Relaxed structures: Amm2 KNbO3(010) on Pm-3m BaSnO3(110)

1 cell of KNbO3(010) on 1 of BaSnO3(110), with [100] along [001]; the film is strained by +4.0% and +2.3% in the plane and −1.2% along its normal. The learned potential PET-MAD placed the film on the substrate, for up to three pairs of terminations. DFT then relaxed up to 6 Å on each side of the interface, with the rest of the substrate held and the rest of the film rigid, and the same atoms of each slab alone.

The interface (7 Ba, 7 K, 7 Nb, 42 O and 7 Sn atoms), relaxed in r2SCAN+rVV10:
70
Lattice="4.1233 0 0 0 5.8312 0 0 0 53.76" pbc="T T F"
O 2.063 4.471 7.108
Ba 0.001 5.684 8.117
O 0.001 2.621 8.26
Sn 2.063 2.974 8.357
O 2.062 1.304 9.556
O 2.058 4.23 9.929
O 4.123 0.017 11.188
Ba 4.121 2.889 11.238
Sn 2.061 5.826 11.191
O 2.062 1.458 12.66
O 2.062 4.373 12.66
Ba 0 0 14.118
O 0 2.916 14.118
Sn 2.062 2.916 14.118
O 2.062 1.458 15.576
O 2.062 4.373 15.576
O 0 0 17.034
Sn 2.062 0 17.034
Ba 0 2.916 17.034
O 2.062 1.458 18.492
O 2.062 4.373 18.492
Ba 0 0 19.95
O 0 2.916 19.95
Sn 2.062 2.916 19.95
O 2.062 1.458 21.407
O 2.062 4.373 21.407
Ba 0.001 2.912 22.868
O 0.001 5.83 22.858
Sn 2.061 5.83 22.859
O 2.065 1.452 24.326
O 2.064 4.368 24.315
Ba 4.107 5.815 25.728
O 0.007 2.891 25.753
Sn 2.066 2.915 25.794
O 2.079 1.365 27.209
O 2.088 4.43 27.2
Nb 1.933 0.025 28.621
K 4.072 2.916 28.576
O 0.061 5.797 28.608
O 2.101 1.358 30.009
O 2.083 4.282 29.992
O 0.066 2.835 31.374
Nb 1.922 2.964 31.373
K 4.075 5.813 31.407
O 2.071 1.33 32.797
O 2.081 4.221 32.777
Nb 2.061 0.06 34.179
K 4.123 2.869 34.179
O 0.001 5.691 34.178
O 2.062 1.274 35.584
O 2.062 4.196 35.585
O 0.001 2.776 36.985
Nb 2.061 2.975 36.986
K 4.123 5.784 36.986
O 2.062 1.28 38.393
O 2.062 4.19 38.391
Nb 2.061 0.06 39.793
K 4.123 2.869 39.794
O 0.001 5.691 39.793
O 2.062 1.274 41.198
O 2.062 4.196 41.2
K 0.049 5.751 42.529
O 4.064 2.79 42.591
Nb 2.218 2.941 42.61
O 2.048 1.242 43.852
O 2.015 4.017 44.139
Nb 2.174 0.035 45.239
O 4.064 5.535 45.291
K 0.049 2.736 45.714
O 2.022 1.089 46.647

The strained slab of Amm2 KNbO3(010) alone (7 K, 7 Nb and 21 O atoms), relaxed in r2SCAN+rVV10:
35
Lattice="4.1233 0 0 0 5.8312 0 0 0 33.6" pbc="T T F"
O 2.122 0.984 7.142
K 4.089 2.653 8.04
O 0.069 5.486 8.533
Nb 1.96 5.798 8.575
O 2.121 3.913 9.569
O 2.084 1.175 9.963
Nb 1.921 2.903 11.149
O 0.068 2.763 11.181
K 4.087 5.74 11.272
O 2.081 4.24 12.486
O 2.079 1.317 12.637
Nb 2.066 0.023 13.983
K 0.005 2.832 13.983
O 0.006 5.654 13.982
O 2.067 1.237 15.387
O 2.067 4.159 15.389
O 0.006 2.739 16.789
Nb 2.066 2.938 16.79
K 0.005 5.747 16.79
O 2.067 1.243 18.197
O 2.067 4.153 18.195
Nb 2.066 0.023 19.597
K 0.005 2.832 19.598
O 0.006 5.654 19.597
O 2.067 1.237 21.002
O 2.067 4.159 21.004
K 0.055 5.714 22.333
O 4.07 2.753 22.395
Nb 2.223 2.904 22.413
O 2.053 1.205 23.656
O 2.02 3.98 23.942
Nb 2.179 5.829 25.043
O 4.069 5.498 25.095
K 0.054 2.699 25.518
O 2.027 1.052 26.45
